Relaxed structures from a DFT study of these cases:
- an antiparallel bilayer of PtS2 in AbC AcB stacking; under a vertical pressure of 8 GPa, sites lettered from the bottom, anions in capitals
- an antiparallel bilayer of PtS2 midway between AbC AcB and AbC BaC stacking; under a vertical pressure of 8 GPa, sites lettered from the bottom, anions in capitals
- an antiparallel bilayer of PtS2 in AbC CbA stacking; under a vertical pressure of 8 GPa, sites lettered from the bottom, anions in capitals
- an antiparallel bilayer of PtS2 sliding from AbC AcB to AbC BaC stacking; under a vertical pressure of 8 GPa, sites lettered from the bottom, anions in capitals
- an antiparallel bilayer of PtS2 with its upper layer shifted 1/6 of the cell's long diagonal from AbC CbA stacking; under a vertical pressure of 8 GPa, sites lettered from the bottom, anions in capitals
- an antiparallel bilayer of PtS2 with its upper layer shifted 5/12 of the cell's long diagonal from AbC CbA stacking; under a vertical pressure of 8 GPa, sites lettered from the bottom, anions in capitals

They can include metastable forms, forms that only their symmetry keeps from distorting, and reference structures, such as a clean host or a free molecule. Many lattices were held, and may come from another functional.

A free-standing sheet (2 Pt and 4 S atoms), relaxed in r2SCAN+rVV10 under a vertical pressure of 8 GPa:
6
Lattice="3.0547 -1.7636 0 3.0547 1.7636 0 0 0 23" pbc="T T F"
S 0 0 7.52
Pt 2.036 0 8.729
S 4.073 0 9.947
S 4.073 0 13.053
Pt 2.036 0 14.271
S 0 0 15.48

A free-standing sheet (2 Pt and 4 S atoms), relaxed in r2SCAN+rVV10 with the layers' lateral shift held under a vertical pressure of 8 GPa:
6
Lattice="3.0547 -1.7636 0 3.0547 1.7636 0 0 0 23" pbc="T T F"
S 0.008 0 7.706
Pt 2.048 0 8.918
S 4.053 0 10.13
S 5.11 0 12.869
Pt 3.047 0 14.083
S 1.008 0 15.295

A free-standing sheet (2 Pt and 4 S atoms), relaxed in r2SCAN+rVV10 under a vertical pressure of 8 GPa:
6
Lattice="3.0547 -1.7636 0 3.0547 1.7636 0 0 0 23" pbc="T T F"
S 0 0 7.895
Pt 2.036 0 9.11
S 4.073 0 10.315
S 0 0 12.677
Pt 4.073 0 13.896
S 2.036 0 15.108

A free-standing sheet (2 Pt and 4 S atoms), relaxed in r2SCAN+rVV10 with the layers' lateral shift held under a vertical pressure of 8 GPa:
6
Lattice="3.0547 -1.7636 0 3.0547 1.7636 0 0 0 23" pbc="T T F"
S 6.109 0 7.872
Pt 2.031 0 9.087
S 4.08 0 10.294
S 0.505 0 12.7
Pt 4.581 0 13.917
S 2.55 0 15.13

A free-standing sheet (2 Pt and 4 S atoms), relaxed in r2SCAN+rVV10 with the layers' lateral shift held under a vertical pressure of 8 GPa:
6
Lattice="3.0547 -1.7636 0 3.0547 1.7636 0 0 0 23" pbc="T T F"
S 0.003 0 7.851
Pt 2.032 0 9.065
S 4.075 0 10.276
S 1.02 0 12.724
Pt 5.087 0 13.935
S 3.058 0 15.149

A free-standing sheet (2 Pt and 4 S atoms), relaxed in rev-vdW-DF2 under a vertical pressure of 8 GPa:
6
Lattice="3.0714 -1.7733 0 3.0714 1.7733 0 0 0 23" pbc="T T F"
S 0 0 7.551
Pt 2.048 0 8.76
S 4.095 0 9.975
S 4.095 0 13.025
Pt 2.048 0 14.24
S 0 0 15.449

A free-standing sheet (2 Pt and 4 S atoms), relaxed in rev-vdW-DF2 with the layers' lateral shift held under a vertical pressure of 8 GPa:
6
Lattice="3.0714 -1.7733 0 3.0714 1.7733 0 0 0 23" pbc="T T F"
S 0.008 0 7.748
Pt 2.061 0 8.96
S 4.073 0 10.171
S 5.14 0 12.827
Pt 3.062 0 14.041
S 1.012 0 15.253

A free-standing sheet (2 Pt and 4 S atoms), relaxed in rev-vdW-DF2 under a vertical pressure of 8 GPa:
6
Lattice="3.0714 -1.7733 0 3.0714 1.7733 0 0 0 23" pbc="T T F"
S 0 0 7.937
Pt 2.048 0 9.15
S 4.095 0 10.356
S 0 0 12.633
Pt 4.095 0 13.856
S 2.048 0 15.067

A free-standing sheet (2 Pt and 4 S atoms), relaxed in rev-vdW-DF2 with the layers' lateral shift held under a vertical pressure of 8 GPa:
6
Lattice="3.0714 -1.7733 0 3.0714 1.7733 0 0 0 23" pbc="T T F"
S 0 0 7.915
Pt 2.041 0 9.128
S 4.102 0 10.335
S 0.507 0 12.658
Pt 4.607 0 13.876
S 2.565 0 15.088

A free-standing sheet (2 Pt and 4 S atoms), relaxed in rev-vdW-DF2 with the layers' lateral shift held under a vertical pressure of 8 GPa:
6
Lattice="3.0714 -1.7733 0 3.0714 1.7733 0 0 0 23" pbc="T T F"
S 0.004 0 7.893
Pt 2.043 0 9.106
S 4.096 0 10.318
S 1.025 0 12.682
Pt 5.114 0 13.894
S 3.075 0 15.107

A free-standing sheet (2 Pt and 4 S atoms), relaxed in optB86b-vdW under a vertical pressure of 8 GPa:
6
Lattice="3.0691 -1.7719 0 3.0691 1.7719 0 0 0 23" pbc="T T F"
S 0 0 7.548
Pt 2.046 0 8.758
S 4.092 0 9.975
S 4.092 0 13.025
Pt 2.046 0 14.242
S 0 0 15.452

A free-standing sheet (2 Pt and 4 S atoms), relaxed in optB86b-vdW with the layers' lateral shift held under a vertical pressure of 8 GPa:
6
Lattice="3.0691 -1.7719 0 3.0691 1.7719 0 0 0 23" pbc="T T F"
S 0.008 0 7.743
Pt 2.059 0 8.956
S 4.07 0 10.168
S 5.136 0 12.83
Pt 3.06 0 14.045
S 1.011 0 15.258

A free-standing sheet (2 Pt and 4 S atoms), relaxed in optB86b-vdW under a vertical pressure of 8 GPa:
6
Lattice="3.0691 -1.7719 0 3.0691 1.7719 0 0 0 23" pbc="T T F"
S 0 0 7.933
Pt 2.046 0 9.148
S 4.092 0 10.354
S 0 0 12.635
Pt 4.092 0 13.859
S 2.046 0 15.071

A free-standing sheet (2 Pt and 4 S atoms), relaxed in optB86b-vdW with the layers' lateral shift held under a vertical pressure of 8 GPa:
6
Lattice="3.0691 -1.7719 0 3.0691 1.7719 0 0 0 23" pbc="T T F"
S 0 0 7.911
Pt 2.04 0 9.125
S 4.098 0 10.333
S 0.506 0 12.66
Pt 4.603 0 13.879
S 2.563 0 15.092

A free-standing sheet (2 Pt and 4 S atoms), relaxed in optB86b-vdW with the layers' lateral shift held under a vertical pressure of 8 GPa:
6
Lattice="3.0691 -1.7719 0 3.0691 1.7719 0 0 0 23" pbc="T T F"
S 0.004 0 7.889
Pt 2.041 0 9.103
S 4.093 0 10.316
S 1.024 0 12.684
Pt 5.111 0 13.897
S 3.073 0 15.111

A free-standing sheet (2 Pt and 4 S atoms), relaxed in LDA under a vertical pressure of 8 GPa:
6
Lattice="3.0472 -1.7593 0 3.0472 1.7593 0 0 0 23" pbc="T T F"
S 0 0 7.627
Pt 2.031 0 8.806
S 4.063 0 9.993
S 4.063 0 13.007
Pt 2.031 0 14.194
S 0 0 15.373

A free-standing sheet (2 Pt and 4 S atoms), relaxed in LDA with the layers' lateral shift held under a vertical pressure of 8 GPa:
6
Lattice="3.0472 -1.7593 0 3.0472 1.7593 0 0 0 23" pbc="T T F"
S 0.007 0 7.843
Pt 2.046 0 9.026
S 4.041 0 10.208
S 5.1 0 12.79
Pt 3.037 0 13.975
S 1.004 0 15.158

A free-standing sheet (2 Pt and 4 S atoms), relaxed in LDA under a vertical pressure of 8 GPa:
6
Lattice="3.0472 -1.7593 0 3.0472 1.7593 0 0 0 23" pbc="T T F"
S 0 0 8.032
Pt 2.031 0 9.215
S 4.063 0 10.394
S 0 0 12.594
Pt 4.063 0 13.792
S 2.031 0 14.973

A free-standing sheet (2 Pt and 4 S atoms), relaxed in LDA with the layers' lateral shift held under a vertical pressure of 8 GPa:
6
Lattice="3.0472 -1.7593 0 3.0472 1.7593 0 0 0 23" pbc="T T F"
S 0 0 8.01
Pt 2.025 0 9.194
S 4.069 0 10.375
S 0.503 0 12.617
Pt 4.57 0 13.811
S 2.545 0 14.993

A free-standing sheet (2 Pt and 4 S atoms), relaxed in LDA with the layers' lateral shift held under a vertical pressure of 8 GPa:
6
Lattice="3.0472 -1.7593 0 3.0472 1.7593 0 0 0 23" pbc="T T F"
S 0.004 0 7.989
Pt 2.027 0 9.173
S 4.063 0 10.359
S 1.016 0 12.641
Pt 5.074 0 13.827
S 3.052 0 15.011

A free-standing sheet (2 Pt and 4 S atoms), relaxed in r2SCAN+rVV10 with the layers' lateral shift held under a vertical pressure of 8 GPa:
6
Lattice="3.0547 -1.7636 0 3.0547 1.7636 0 0 0 23" pbc="T T F"
S 3.057 1.755 7.796
Pt 2.033 -0.009 9.009
S 4.074 0.017 10.221
S 1.02 0.424 12.779
Pt 5.087 0.45 13.991
S 3.057 0.449 15.204
